Relaxed surfaces of AuSb (P63/mmc)

Miller indices refer to the conventional cell with roughly a = 4.3 Å, c = 5.8 Å. A slab's termination, or an adsorbate's site, needn't be the most stable one. Unless it was free, the lattice is the bulk crystal's, which may come from another functional.

A (0001) slab (6 Au and 6 Sb atoms), relaxed in r2SCAN with the first 4 atoms held:
12
Lattice="4.4227 0 0 -2.2114 3.8302 0 0 0 29.6743" pbc="T T F"
Sb 2.211 1.277 12.738
Au 0 0 14.137
Sb 0 2.553 15.537
Au 0 0 16.936
Sb 2.211 1.277 7.342
Au 0 0 8.431
Sb 0 2.553 9.773
Au 0 0 11.337
Sb 2.211 1.277 18.325
Au 0 0 19.751
Au 0 2.553 21.016
Sb 2.211 1.277 21.896
